Relaxed structures from a DFT study of these cases:
- a Si dangling bond (backed by three C) with added F near the interface of SiO2 on 4H-SiC(11-20)
- a Si dangling bond (backed by three C) near the interface of SiO2 on 4H-SiC(11-20)

They can include metastable forms and reference structures, such as a clean host or a free molecule. Learned potentials proposed many of the starting structures, and made any amorphous part.

A periodic cell (C80FH3O57Si106), relaxed in r2SCAN:
247
Lattice="10.6618 0 0 0 10.0772 0 0.455 0.5969 26.1351" pbc="T T T"
C 8.105 2.12 0.509
Si 2.806 0.168 0.616
C 2.832 2.09 0.571
C 4.555 7.089 0.649
C 6.419 9.527 0.609
Si 8.121 0.219 0.703
Si 4.575 5.199 0.708
C 10.052 7.23 0.727
Si 6.347 7.632 0.654
C 1.087 9.523 0.748
Si 1.027 2.645 0.761
Si 6.332 2.732 0.756
C 0.938 4.54 0.768
C 6.34 4.604 0.801
Si 9.924 5.36 0.771
Si 1.177 7.678 0.877
Si 9.025 2.737 2.125
Si 0.129 0.18 2.218
Si 5.451 0.158 2.157
C 5.467 2.047 2.246
Si 3.703 2.678 2.176
C 3.689 4.562 2.23
C 7.273 7.116 2.213
Si 3.722 7.722 2.243
Si 9.05 7.779 2.224
C 3.677 9.627 2.191
C 9.017 9.667 2.22
C 0.126 2.065 2.254
C 9.031 4.629 2.255
Si 1.916 5.172 2.279
Si 7.252 5.232 2.295
C 1.985 7.043 2.362
Si 2.806 0.176 3.747
C 2.8 2.068 3.734
C 8.14 2.096 3.711
C 6.361 9.624 3.721
Si 8.133 0.203 3.753
Si 1.018 2.689 3.788
Si 6.357 2.69 3.771
C 1.022 4.571 3.808
C 6.354 4.581 3.8
Si 4.582 5.208 3.774
Si 9.915 5.221 3.795
C 4.615 7.109 3.769
C 9.919 7.123 3.774
Si 1.04 7.728 3.817
Si 6.384 7.741 3.758
C 1.032 9.618 3.759
Si 0.14 0.176 5.307
Si 5.471 0.175 5.285
C 0.136 2.067 5.321
C 5.47 2.068 5.302
Si 3.691 2.691 5.29
Si 9.024 2.701 5.285
C 3.692 4.582 5.31
C 9.024 4.588 5.321
Si 1.918 5.211 5.331
Si 7.247 5.217 5.324
C 1.927 7.107 5.342
C 7.258 7.113 5.303
Si 3.705 7.733 5.307
Si 9.029 7.742 5.31
C 3.694 9.622 5.295
C 9.02 9.633 5.296
Si 2.807 0.176 6.846
Si 8.136 0.18 6.842
C 2.803 2.07 6.838
C 8.135 2.074 6.831
Si 6.356 2.694 6.84
Si 4.584 5.213 6.848
C 4.59 7.11 6.842
C 9.92 7.114 6.848
Si 6.366 7.737 6.841
C 6.359 9.624 6.834
Si 1.025 2.693 6.861
C 1.028 4.582 6.864
C 6.359 4.584 6.851
Si 9.916 5.217 6.854
Si 1.035 7.736 6.866
C 1.028 9.624 6.851
C 5.468 2.069 8.37
C 10.799 2.073 8.406
Si 3.69 2.69 8.385
Si 9.023 2.696 8.383
C 3.694 4.581 8.385
C 9.026 4.585 8.384
Si 1.92 5.215 8.397
Si 7.251 5.218 8.381
C 1.925 7.111 8.398
C 7.256 7.113 8.378
Si 3.701 7.735 8.38
Si 9.031 7.738 8.386
C 3.693 9.624 8.396
C 9.024 9.626 8.384
Si 5.472 10.253 8.389
Si 10.802 10.257 8.397
C 2.795 2.067 9.929
C 8.133 2.071 9.922
Si 6.352 2.692 9.906
C 1.032 4.584 9.935
C 6.362 4.584 9.908
Si 4.588 5.212 9.917
Si 9.92 5.214 9.917
C 4.595 7.11 9.909
C 9.929 7.11 9.921
Si 1.038 7.739 9.932
Si 6.374 7.74 9.918
C 1.027 9.629 9.942
C 6.355 9.624 9.938
Si 8.134 10.253 9.93
Si 1.023 2.696 9.955
Si 2.806 10.253 9.951
C 5.456 2.069 11.418
C 9.032 4.578 11.446
Si 7.261 5.217 11.432
C 7.288 7.109 11.441
Si 3.708 7.738 11.436
C 10.797 2.088 11.521
Si 3.684 2.679 11.468
Si 9.016 2.687 11.471
C 3.689 4.567 11.452
Si 1.923 5.219 11.468
C 1.934 7.115 11.466
Si 9.055 7.744 11.458
C 3.691 9.625 11.514
C 9.027 9.628 11.467
Si 5.469 10.257 11.508
Si 10.803 10.268 11.489
C 6.377 4.57 12.949
C 4.659 7.046 12.904
C 8.095 2.036 13
C 2.785 2.087 13.03
Si 6.335 2.679 12.955
C 1.053 4.626 13.029
Si 4.602 5.176 12.96
Si 9.927 5.224 12.965
C 9.951 7.112 13.007
Si 6.406 7.73 12.97
Si 1.065 7.769 13.005
C 1.024 9.641 13.03
C 6.343 9.598 13.049
Si 8.096 10.214 13.013
Si 1.036 2.726 13.085
Si 2.813 10.265 13.096
C 5.348 2.032 14.323
Si 3.824 7.671 14.371
Si 3.705 2.717 14.518
Si 8.971 2.698 14.468
C 9.025 4.578 14.488
Si 7.263 5.189 14.461
Si 1.921 5.353 14.544
C 7.271 7.047 14.51
C 2.051 7.221 14.532
Si 9.02 7.675 14.536
C 8.998 9.532 14.501
Si 10.709 10.214 14.531
C 10.727 2.032 14.594
C 3.661 4.617 14.574
C 3.778 9.488 14.612
Si 5.528 10.221 14.708
H 8.494 9.917 15.398
O 6.037 1.493 15.516
O 6.303 4.777 15.761
O 0.942 5.062 15.803
O 4.772 6.91 15.76
F 3.056 2.197 15.876
Si 4.737 5.161 15.949
Si 9.997 5.3 15.925
O 9.694 6.913 15.869
O 6.132 9.177 15.905
O 0.626 9.501 15.883
O 8.502 2.336 16.01
O 0.376 2.44 15.985
Si 6.386 7.628 16.011
Si 1.777 8.375 16.003
O 3.153 9.308 15.957
Si 9.745 2.799 16.958
O 9.626 4.421 17.244
O 4.265 4.85 17.438
O 1.587 7.539 17.366
O 6.943 7.224 17.481
O 9.795 2.053 18.355
Si 7.135 8.011 18.917
O 8.56 8.793 18.933
Si 4.503 4.365 18.966
Si 1.661 7.788 18.962
O 5.813 8.931 19.049
O 3.891 2.91 19.205
O 3.219 8.123 19.208
O 6.075 4.351 19.311
O 0.553 8.908 19.34
O 3.864 10.504 19.605
Si 4.399 9.023 19.822
Si 9.317 2.1 19.892
O 3.754 5.392 19.941
O 1.371 6.48 19.88
O 7.768 2.502 20.024
Si 9.754 9.174 19.986
Si 3.312 1.786 20.195
O 1.704 1.936 20.241
O 7.166 7.07 20.212
O 9.568 0.623 20.448
Si 6.866 3.708 20.577
O 10.164 3.15 20.775
Si 2.444 5.709 20.83
Si 1.003 2.932 21.311
O 7.729 4.849 21.312
O 1.755 4.364 21.381
O 9.659 8.369 21.375
O 4.6 8.607 21.372
Si 7.156 6.317 21.639
O 5.828 3.218 21.688
O 3.71 1.855 21.761
O 2.988 6.612 22.066
O 5.636 6.324 22.209
Si 4.399 7.359 22.388
Si 5.001 2.229 22.637
O 1.036 2.27 22.798
O 8.099 6.966 22.78
Si 8.959 8.336 22.826
O 5.874 0.928 22.976
O 7.954 9.559 23.133
Si 7.168 0.661 23.913
O 8.063 2.02 23.914
O 4.416 7.927 23.896
O 4.552 2.943 24.003
O 10.043 3.753 24.03
O 10.128 8.291 23.952
Si 0.864 3.121 24.16
O 2.224 4.02 24.331
O 7.597 4.56 24.423
Si 8.643 3.295 24.73
Si 3.646 3.677 25.106
Si 3.967 8.364 25.374
Si 10.305 8.986 25.395
O 6.466 10.476 25.378
O 4.318 5.108 25.521
Si 7.775 5.797 25.491
O 7.457 7.423 25.461
O 0.972 9.961 25.519
O 3.874 10.002 25.476
O 9.151 10.12 25.516
O 0.763 2.454 25.636
H 6.015 2.889 25.728
O 9.386 5.652 25.664
O 2.48 7.751 25.695
H 1.92 5.534 26.033

A periodic cell (C80FH3O57Si106, charge +2), relaxed in HSE06:
247
Lattice="10.6618 0 0 0 10.0772 0 0.455 0.5969 26.1351" pbc="T T T"
C 8.107 2.117 0.53
Si 2.802 0.162 0.628
C 2.833 2.083 0.586
C 6.417 9.524 0.613
Si 8.119 0.215 0.717
Si 4.576 5.195 0.722
C 4.554 7.083 0.661
C 10.053 7.225 0.742
Si 6.347 7.625 0.665
Si 1.03 2.641 0.768
Si 6.334 2.73 0.77
C 0.941 4.536 0.783
C 6.34 4.6 0.824
Si 9.928 5.357 0.786
C 1.082 9.519 0.755
Si 1.178 7.675 0.893
Si 9.027 2.733 2.131
Si 0.13 0.176 2.222
Si 5.453 0.152 2.159
Si 3.704 2.672 2.182
C 3.69 4.556 2.244
C 7.276 7.113 2.226
Si 3.724 7.718 2.247
Si 9.051 7.776 2.23
C 3.678 9.621 2.202
C 9.018 9.662 2.234
C 5.467 2.039 2.261
C 0.126 2.06 2.264
C 9.032 4.624 2.27
Si 1.918 5.166 2.285
Si 7.256 5.229 2.306
C 1.99 7.036 2.377
Si 2.806 0.172 3.746
C 2.8 2.063 3.745
C 8.14 2.092 3.721
C 6.363 9.62 3.729
Si 8.133 0.2 3.754
Si 1.02 2.684 3.788
Si 6.358 2.686 3.773
C 1.023 4.565 3.819
C 6.355 4.576 3.812
Si 4.585 5.204 3.774
Si 9.918 5.218 3.797
C 4.619 7.104 3.777
C 9.923 7.119 3.784
Si 1.042 7.725 3.818
Si 6.385 7.737 3.759
C 1.034 9.614 3.768
Si 0.141 0.173 5.301
Si 5.471 0.171 5.277
C 0.137 2.063 5.328
C 5.47 2.063 5.313
Si 3.693 2.687 5.285
Si 9.026 2.698 5.278
C 3.694 4.577 5.316
C 9.026 4.584 5.327
Si 1.922 5.208 5.325
Si 7.252 5.213 5.319
C 1.931 7.103 5.349
C 7.262 7.109 5.31
Si 3.707 7.729 5.299
Si 9.032 7.739 5.305
C 3.697 9.618 5.3
C 9.022 9.629 5.303
Si 2.808 0.173 6.833
Si 8.138 0.178 6.83
C 2.805 2.066 6.844
C 8.136 2.071 6.835
Si 6.361 2.692 6.831
Si 4.588 5.21 6.835
Si 9.921 5.215 6.842
C 4.595 7.106 6.844
Si 6.368 7.733 6.829
C 6.362 9.62 6.838
Si 1.029 2.691 6.851
C 1.031 4.579 6.867
C 6.36 4.58 6.855
C 9.925 7.111 6.851
Si 1.038 7.733 6.856
C 1.032 9.621 6.854
C 5.469 2.064 8.381
C 10.803 2.07 8.409
Si 3.693 2.69 8.371
Si 9.03 2.695 8.362
C 3.696 4.578 8.384
C 9.03 4.583 8.382
Si 1.923 5.214 8.381
Si 7.257 5.215 8.361
C 1.931 7.108 8.398
C 7.261 7.109 8.378
Si 3.703 7.732 8.361
Si 9.036 7.735 8.369
C 3.697 9.62 8.394
C 9.027 9.623 8.383
Si 5.473 10.249 8.369
Si 10.804 10.255 8.38
C 2.8 2.063 9.934
C 8.142 2.068 9.92
Si 1.029 2.698 9.936
Si 6.368 2.692 9.882
C 1.036 4.583 9.931
C 6.365 4.581 9.905
Si 4.59 5.211 9.894
Si 9.927 5.215 9.893
C 4.601 7.107 9.903
C 9.934 7.108 9.916
Si 1.041 7.737 9.912
Si 6.377 7.736 9.894
C 1.029 9.627 9.937
C 6.362 9.622 9.935
Si 2.803 10.25 9.922
Si 8.144 10.25 9.908
C 5.451 2.057 11.435
Si 3.682 2.687 11.447
Si 9.04 2.692 11.438
C 3.688 4.565 11.445
C 9.038 4.579 11.435
Si 1.919 5.22 11.449
Si 7.277 5.227 11.393
C 7.298 7.112 11.432
Si 3.704 7.733 11.405
Si 9.069 7.742 11.438
C 10.817 2.087 11.524
C 1.937 7.115 11.462
C 3.692 9.624 11.498
C 9.033 9.627 11.461
Si 5.461 10.239 11.462
Si 10.814 10.268 11.468
Si 6.415 2.751 12.847
C 6.373 4.598 12.931
Si 4.591 5.192 12.926
Si 9.929 5.228 12.944
C 4.661 7.047 12.887
Si 6.41 7.696 12.944
C 8.102 2.035 12.979
C 1.057 4.627 13.024
C 9.958 7.113 12.996
Si 1.067 7.775 12.985
C 1.036 9.648 13.022
C 6.341 9.594 13.029
Si 8.121 10.212 12.988
C 2.826 2.079 13.056
Si 1.027 2.728 13.084
Si 2.817 10.243 13.058
Si 3.808 7.629 14.349
C 5.377 2.323 14.377
Si 8.982 2.712 14.438
Si 7.271 5.199 14.443
Si 3.58 2.861 14.545
C 9.022 4.585 14.464
Si 1.879 5.391 14.537
C 7.269 7.056 14.508
C 2.039 7.241 14.532
Si 9.034 7.671 14.52
C 9.001 9.532 14.485
Si 10.715 10.219 14.516
C 10.721 2.037 14.591
C 3.641 4.692 14.572
C 3.775 9.461 14.591
Si 5.555 9.901 14.674
O 5.755 1.418 15.186
H 8.527 9.917 15.396
O 6.271 4.74 15.701
O 0.924 5.067 15.796
O 4.79 6.928 15.763
F 3.082 2.241 15.904
Si 9.98 5.297 15.919
O 9.685 6.909 15.853
O 3.158 9.348 15.897
O 0.63 9.519 15.867
O 8.443 2.328 15.951
O 0.317 2.449 15.965
Si 4.729 5.192 15.972
Si 1.778 8.399 16.011
O 6.202 9.174 15.958
Si 6.422 7.584 16.051
Si 9.677 2.789 16.945
O 9.569 4.41 17.208
O 4.283 4.829 17.435
O 1.615 7.569 17.362
O 6.965 7.193 17.499
O 9.714 2.037 18.323
O 8.531 8.793 18.945
Si 4.498 4.369 18.997
Si 1.644 7.811 18.978
Si 7.127 7.994 18.961
O 5.782 8.878 19.02
O 3.867 2.927 19.216
O 3.182 8.191 19.22
O 6.069 4.347 19.322
O 0.507 8.903 19.309
O 3.941 0.464 19.613
Si 4.396 9.036 19.844
Si 9.3 2.103 19.891
O 3.742 5.434 19.907
O 1.366 6.492 19.867
O 7.76 2.516 20.03
Si 9.731 9.175 20
Si 3.326 1.789 20.223
O 7.159 7.053 20.235
O 1.718 1.913 20.255
O 9.556 0.628 20.43
Si 6.859 3.713 20.602
O 10.185 3.152 20.723
Si 2.437 5.72 20.824
Si 1.01 2.932 21.303
O 1.765 4.362 21.341
O 7.718 4.851 21.333
O 9.65 8.384 21.389
O 4.601 8.603 21.378
O 5.813 3.219 21.694
Si 7.151 6.315 21.677
O 3.715 1.856 21.783
O 2.984 6.618 22.054
O 5.629 6.332 22.227
Si 4.389 7.362 22.403
Si 5.005 2.23 22.664
O 1.025 2.298 22.794
O 8.101 6.978 22.793
Si 8.961 8.346 22.848
O 5.889 0.94 22.998
O 7.958 9.566 23.153
Si 7.178 0.667 23.939
O 8.073 2.02 23.946
O 4.391 7.927 23.905
O 4.556 2.946 24.023
O 10.133 8.298 23.965
O 10.043 3.755 24.053
Si 0.863 3.128 24.172
O 2.227 4.017 24.348
O 7.599 4.555 24.453
Si 8.649 3.297 24.758
Si 3.646 3.676 25.123
Si 3.959 8.361 25.388
Si 10.307 8.985 25.411
O 6.476 10.477 25.401
O 4.317 5.102 25.545
Si 7.779 5.789 25.518
O 7.458 7.41 25.484
O 0.971 9.958 25.549
O 3.874 9.995 25.497
O 9.151 10.112 25.538
O 0.769 2.454 25.645
H 6.013 2.889 25.744
O 9.386 5.641 25.69
O 2.477 7.748 25.715
H 1.921 5.531 26.046

A periodic cell (C80FH3O57Si106, charge +1, net moment 1 μB), relaxed in HSE06:
247
Lattice="10.6618 0 0 0 10.0772 0 0.455 0.5969 26.1351" pbc="T T T"
C 8.106 2.117 0.53
Si 2.801 0.161 0.629
C 2.832 2.083 0.585
C 6.415 9.524 0.615
Si 8.118 0.215 0.72
Si 4.575 5.195 0.725
C 4.553 7.083 0.66
C 10.052 7.226 0.742
Si 6.346 7.626 0.668
Si 1.03 2.642 0.77
Si 6.333 2.731 0.772
C 0.94 4.537 0.783
C 6.339 4.601 0.825
Si 9.927 5.357 0.789
C 1.08 9.519 0.754
Si 1.176 7.676 0.894
Si 9.025 2.733 2.135
Si 0.129 0.177 2.225
Si 5.452 0.153 2.163
Si 3.703 2.672 2.184
C 3.689 4.557 2.244
C 7.275 7.113 2.226
Si 3.723 7.719 2.249
Si 9.05 7.777 2.233
C 3.677 9.622 2.201
C 9.017 9.663 2.234
C 5.466 2.04 2.259
C 0.125 2.061 2.263
C 9.031 4.625 2.27
Si 1.917 5.167 2.288
Si 7.255 5.23 2.309
C 1.988 7.037 2.376
C 2.799 2.064 3.743
C 8.139 2.093 3.72
C 6.361 9.621 3.729
Si 2.805 0.173 3.75
Si 8.132 0.201 3.758
Si 1.018 2.685 3.791
Si 6.357 2.687 3.776
C 1.022 4.566 3.818
C 6.354 4.577 3.812
Si 4.584 5.205 3.778
Si 9.917 5.219 3.801
C 4.618 7.105 3.776
C 9.921 7.12 3.783
Si 1.041 7.725 3.822
Si 6.385 7.738 3.763
C 1.033 9.615 3.767
Si 0.14 0.174 5.306
Si 5.471 0.173 5.283
C 0.135 2.064 5.326
C 5.469 2.064 5.309
Si 3.692 2.688 5.289
Si 9.024 2.699 5.283
C 3.693 4.579 5.315
C 9.025 4.586 5.326
Si 1.92 5.209 5.33
Si 7.25 5.215 5.324
C 1.93 7.104 5.348
C 7.261 7.11 5.309
Si 3.706 7.73 5.304
Si 9.031 7.74 5.31
C 3.695 9.619 5.299
C 9.021 9.631 5.302
Si 2.807 0.174 6.839
Si 8.136 0.179 6.836
C 2.803 2.068 6.841
C 8.134 2.072 6.832
Si 6.357 2.692 6.835
Si 4.586 5.212 6.841
Si 9.919 5.216 6.848
C 4.593 7.107 6.843
C 9.923 7.112 6.85
Si 6.367 7.735 6.835
C 6.36 9.622 6.837
Si 1.026 2.692 6.856
C 1.03 4.58 6.865
C 6.359 4.582 6.853
Si 1.037 7.734 6.861
C 1.03 9.622 6.853
C 5.468 2.068 8.373
C 10.8 2.072 8.405
Si 3.691 2.69 8.376
Si 9.025 2.696 8.37
C 3.695 4.58 8.382
C 9.028 4.585 8.38
Si 1.922 5.214 8.387
Si 7.254 5.217 8.369
C 1.929 7.11 8.397
C 7.259 7.112 8.376
Si 3.703 7.734 8.368
Si 9.034 7.737 8.375
C 3.695 9.622 8.393
C 9.025 9.625 8.383
Si 5.472 10.253 8.378
Si 10.802 10.256 8.386
C 2.797 2.065 9.928
C 8.136 2.071 9.915
Si 1.026 2.697 9.942
Si 6.357 2.692 9.892
C 1.034 4.584 9.928
C 6.363 4.583 9.902
Si 4.589 5.211 9.901
Si 9.924 5.215 9.9
C 4.599 7.109 9.902
C 9.933 7.11 9.914
Si 1.04 7.738 9.918
Si 6.376 7.74 9.902
C 1.028 9.629 9.936
C 6.359 9.625 9.936
Si 2.803 10.253 9.931
Si 8.139 10.254 9.915
C 5.458 2.066 11.422
Si 9.027 2.69 11.446
C 3.688 4.566 11.441
C 9.034 4.58 11.433
Si 7.269 5.225 11.405
C 7.295 7.115 11.43
Si 3.707 7.737 11.413
Si 9.064 7.745 11.441
C 10.805 2.088 11.516
Si 3.684 2.681 11.454
Si 1.922 5.219 11.451
C 1.938 7.115 11.458
C 3.692 9.625 11.498
C 9.029 9.629 11.461
Si 5.462 10.253 11.479
Si 10.809 10.271 11.473
Si 6.375 2.721 12.904
C 6.374 4.589 12.926
Si 4.597 5.184 12.933
Si 9.93 5.226 12.943
C 4.662 7.047 12.886
Si 6.407 7.713 12.947
C 8.099 2.038 12.976
C 2.8 2.084 13.037
C 1.055 4.626 13.016
C 9.959 7.113 12.992
Si 1.069 7.773 12.987
C 1.034 9.646 13.02
C 6.333 9.603 13.042
Si 8.108 10.219 12.994
Si 1.032 2.725 13.076
Si 2.819 10.258 13.064
C 5.411 2.283 14.408
Si 8.977 2.707 14.439
Si 7.27 5.195 14.436
Si 3.819 7.646 14.351
Si 3.657 2.783 14.525
C 9.025 4.582 14.462
Si 1.903 5.371 14.527
C 7.275 7.052 14.493
C 2.049 7.233 14.524
Si 9.03 7.673 14.515
C 9 9.533 14.483
Si 10.712 10.219 14.513
C 10.721 2.037 14.586
C 3.652 4.651 14.557
C 3.782 9.477 14.594
Si 5.564 9.979 14.722
O 5.9 1.389 15.305
H 8.517 9.916 15.39
O 6.305 4.806 15.738
O 0.934 5.07 15.785
O 4.777 6.912 15.751
O 9.689 6.911 15.847
F 3.059 2.214 15.874
Si 4.736 5.166 15.946
Si 9.99 5.3 15.905
O 3.152 9.341 15.902
O 0.626 9.509 15.863
O 8.465 2.338 15.965
O 0.335 2.449 15.959
Si 6.412 7.554 16.034
Si 1.779 8.393 15.995
O 6.185 9.13 15.962
Si 9.701 2.8 16.935
O 9.595 4.42 17.209
O 4.282 4.821 17.421
O 1.612 7.569 17.358
O 6.957 7.174 17.496
O 9.744 2.056 18.325
Si 7.122 7.983 18.938
O 8.528 8.786 18.939
Si 4.498 4.369 18.973
Si 1.64 7.809 18.965
O 5.782 8.874 19.024
O 3.869 2.928 19.218
O 3.176 8.188 19.23
O 6.065 4.35 19.323
O 0.505 8.9 19.312
O 3.94 0.461 19.619
Si 4.396 9.032 19.839
Si 9.307 2.108 19.878
O 3.741 5.43 19.896
O 1.363 6.49 19.863
O 7.767 2.523 20.023
Si 9.724 9.175 19.988
Si 3.328 1.791 20.218
O 7.159 7.056 20.229
O 1.72 1.911 20.258
O 9.549 0.629 20.418
Si 6.86 3.715 20.593
O 10.183 3.147 20.736
Si 2.439 5.719 20.81
Si 1.012 2.933 21.302
O 1.766 4.363 21.34
O 7.718 4.854 21.33
O 9.646 8.393 21.386
O 4.599 8.605 21.378
O 5.826 3.215 21.697
Si 7.151 6.319 21.665
O 3.717 1.862 21.781
O 2.986 6.613 22.046
O 5.63 6.334 22.225
Si 4.388 7.361 22.397
Si 5.007 2.234 22.66
O 1.031 2.3 22.796
O 8.099 6.98 22.787
Si 8.957 8.349 22.843
O 5.885 0.941 23.003
O 7.954 9.567 23.156
Si 7.175 0.668 23.941
O 8.071 2.021 23.948
O 4.385 7.923 23.903
O 4.554 2.95 24.02
O 10.128 8.3 23.963
O 10.043 3.754 24.055
Si 0.864 3.131 24.172
O 2.226 4.022 24.35
O 7.6 4.556 24.455
Si 8.648 3.296 24.761
Si 3.646 3.677 25.124
Si 3.958 8.359 25.386
Si 10.304 8.985 25.411
O 6.474 10.478 25.404
O 4.317 5.102 25.545
Si 7.778 5.79 25.52
O 7.457 7.411 25.485
O 0.968 9.959 25.548
O 3.871 9.994 25.495
O 9.149 10.113 25.538
O 0.77 2.456 25.644
H 6.012 2.894 25.744
O 9.386 5.642 25.69
O 2.474 7.748 25.714
H 1.921 5.532 26.048

A periodic cell (C80FH3O57Si106), relaxed in HSE06:
247
Lattice="10.6618 0 0 0 10.0772 0 0.455 0.5969 26.1351" pbc="T T T"
C 8.103 2.114 0.543
Si 2.799 0.151 0.634
C 2.824 2.074 0.598
C 6.414 9.519 0.619
Si 8.116 0.209 0.73
Si 4.571 5.186 0.736
C 4.549 7.075 0.667
Si 6.341 7.62 0.675
Si 1.022 2.634 0.778
Si 6.329 2.725 0.784
C 0.933 4.53 0.793
C 6.335 4.595 0.838
Si 9.921 5.352 0.804
C 10.049 7.22 0.752
C 1.077 9.512 0.76
Si 1.174 7.669 0.903
Si 9.019 2.727 2.149
Si 5.448 0.146 2.168
Si 0.126 0.169 2.233
Si 3.696 2.665 2.195
C 7.271 7.107 2.231
Si 9.046 7.77 2.244
C 3.673 9.614 2.204
C 9.014 9.657 2.241
C 5.46 2.034 2.268
C 0.118 2.053 2.27
C 3.684 4.549 2.253
C 9.027 4.619 2.283
Si 1.911 5.16 2.3
Si 7.25 5.223 2.323
Si 3.719 7.711 2.257
C 1.984 7.03 2.383
C 2.792 2.057 3.747
C 8.132 2.087 3.728
C 6.356 9.615 3.73
Si 2.8 0.165 3.754
Si 8.126 0.194 3.766
Si 1.012 2.678 3.8
Si 6.35 2.68 3.789
C 1.017 4.56 3.827
C 6.349 4.57 3.823
Si 4.578 5.198 3.79
Si 9.912 5.212 3.816
C 4.613 7.097 3.78
C 9.917 7.113 3.79
Si 1.036 7.718 3.831
Si 6.38 7.731 3.771
C 1.028 9.608 3.77
Si 0.133 0.167 5.312
Si 5.464 0.166 5.287
C 0.127 2.057 5.33
C 5.462 2.058 5.319
Si 3.684 2.682 5.296
Si 9.017 2.692 5.296
C 3.688 4.572 5.323
C 9.019 4.579 5.337
Si 1.915 5.202 5.344
Si 7.244 5.207 5.341
C 7.255 7.103 5.314
Si 3.701 7.722 5.311
Si 9.025 7.733 5.32
C 3.689 9.611 5.296
C 9.014 9.624 5.304
C 1.924 7.097 5.352
Si 2.799 0.166 6.838
Si 8.128 0.172 6.841
C 2.795 2.061 6.836
C 8.126 2.066 6.838
C 4.588 7.099 6.843
Si 6.361 7.727 6.844
C 6.352 9.615 6.832
Si 1.018 2.685 6.865
Si 6.349 2.686 6.856
C 1.024 4.574 6.874
C 6.354 4.575 6.869
Si 4.581 5.205 6.856
Si 9.913 5.209 6.863
C 9.917 7.105 6.854
Si 1.031 7.726 6.871
C 1.022 9.615 6.851
C 5.458 2.062 8.392
C 10.788 2.065 8.406
Si 3.682 2.684 8.376
Si 9.014 2.69 8.383
C 3.692 4.573 8.391
C 9.023 4.578 8.391
Si 1.918 5.206 8.404
Si 7.249 5.208 8.396
C 1.923 7.102 8.399
C 7.254 7.103 8.378
Si 3.698 7.724 8.375
Si 9.027 7.729 8.386
C 3.686 9.613 8.377
C 9.015 9.618 8.378
Si 5.461 10.245 8.375
Si 10.792 10.248 8.389
C 2.786 2.057 9.905
C 8.12 2.065 9.919
Si 1.013 2.689 9.95
Si 6.345 2.687 9.932
C 1.031 4.577 9.942
C 6.362 4.576 9.932
Si 4.587 5.204 9.924
Si 9.919 5.209 9.919
C 4.595 7.097 9.897
C 9.926 7.104 9.916
Si 1.035 7.729 9.929
Si 6.369 7.728 9.91
C 1.014 9.621 9.929
C 6.348 9.617 9.913
Si 2.792 10.241 9.916
Si 8.124 10.248 9.914
Si 3.667 2.68 11.431
C 9.037 4.58 11.449
C 7.285 7.105 11.435
Si 3.707 7.714 11.425
C 9.009 9.623 11.447
Si 5.443 10.252 11.448
C 5.442 2.067 11.471
C 10.775 2.08 11.51
Si 9.005 2.692 11.455
C 3.698 4.562 11.458
Si 1.932 5.21 11.475
Si 7.261 5.209 11.459
C 1.933 7.104 11.456
Si 9.054 7.736 11.452
C 3.679 9.604 11.454
Si 10.784 10.259 11.47
C 2.735 2.036 12.924
C 4.655 7.037 12.891
Si 6.388 7.742 12.945
C 8.083 2.048 12.979
Si 6.335 2.688 13.019
C 1.083 4.621 13.045
C 6.383 4.572 13.011
Si 4.605 5.164 12.995
Si 9.953 5.233 12.961
C 9.959 7.115 12.992
Si 1.077 7.745 13.006
C 1.001 9.623 13.003
C 6.307 9.632 12.978
Si 2.768 10.229 12.991
Si 8.086 10.228 12.977
Si 1.009 2.725 13.067
Si 3.602 2.626 14.396
Si 8.965 2.736 14.429
Si 3.864 7.681 14.391
C 5.363 2.048 14.547
C 9.037 4.616 14.463
Si 7.29 5.308 14.485
C 2.08 7.204 14.522
C 7.266 7.167 14.489
Si 9.025 7.705 14.514
C 3.718 9.52 14.482
C 8.99 9.56 14.457
Si 10.698 10.223 14.505
C 10.703 2.043 14.59
C 3.733 4.502 14.581
Si 1.992 5.327 14.59
Si 5.446 10.223 14.566
H 8.495 9.935 15.36
F 2.855 2.108 15.696
O 4.768 7.264 15.72
O 5.506 2.705 15.835
O 0.959 5.062 15.815
O 9.703 6.927 15.834
O 3.078 9.447 15.793
O 0.573 9.467 15.846
O 6.203 9.471 15.817
O 8.418 2.358 15.944
O 6.439 5.026 15.85
Si 10.015 5.319 15.899
O 0.284 2.453 15.973
Si 5.006 4.285 15.982
Si 6.299 7.826 15.962
Si 1.789 8.404 15.952
Si 9.644 2.826 16.927
O 9.581 4.444 17.202
O 1.66 7.617 17.344
O 4.378 4.595 17.42
O 6.938 7.505 17.421
O 9.638 2.095 18.33
Si 1.716 7.801 18.944
Si 7.155 8.124 18.915
Si 4.549 4.28 18.986
O 8.592 8.879 18.983
O 3.287 8.054 19.229
O 5.843 9.045 19.152
O 3.994 2.822 19.303
O 0.609 8.917 19.342
O 6.109 4.326 19.378
O 3.721 10.445 19.625
O 1.388 6.481 19.829
Si 9.307 2.131 19.905
O 3.732 5.335 19.867
Si 4.395 9.03 19.863
Si 9.823 9.221 20
O 7.194 7.077 20.136
O 7.761 2.467 20.171
Si 3.305 1.75 20.258
O 1.715 1.993 20.269
O 9.685 0.678 20.442
O 10.174 3.216 20.722
Si 6.868 3.706 20.665
Si 2.461 5.714 20.78
Si 0.991 2.992 21.31
O 7.731 4.878 21.342
O 1.749 4.411 21.392
O 9.728 8.437 21.4
O 4.58 8.661 21.422
Si 7.173 6.365 21.587
O 3.73 1.783 21.813
O 5.808 3.252 21.772
O 3.019 6.615 22.008
O 5.657 6.383 22.163
Si 4.4 7.377 22.387
Si 5.004 2.213 22.684
O 8.11 7.023 22.724
O 1.009 2.327 22.795
Si 8.991 8.369 22.826
O 5.912 0.938 23.012
O 7.996 9.59 23.154
Si 7.2 0.67 23.948
O 4.389 7.887 23.916
O 8.088 2.027 23.964
O 10.13 8.285 23.979
O 4.531 2.903 24.052
O 10.043 3.777 24.079
Si 0.86 3.141 24.179
O 2.225 4.025 24.366
O 7.596 4.557 24.466
Si 8.65 3.305 24.778
Si 3.639 3.664 25.141
Si 3.956 8.344 25.39
Si 10.302 8.976 25.421
O 6.485 10.472 25.404
Si 7.769 5.788 25.534
O 7.447 7.406 25.486
O 3.87 9.981 25.499
O 9.149 10.108 25.548
O 0.767 2.451 25.646
O 4.32 5.088 25.555
O 0.965 9.95 25.554
O 9.376 5.643 25.708
O 2.47 7.74 25.721
H 6.014 2.887 25.753
H 1.912 5.526 26.058
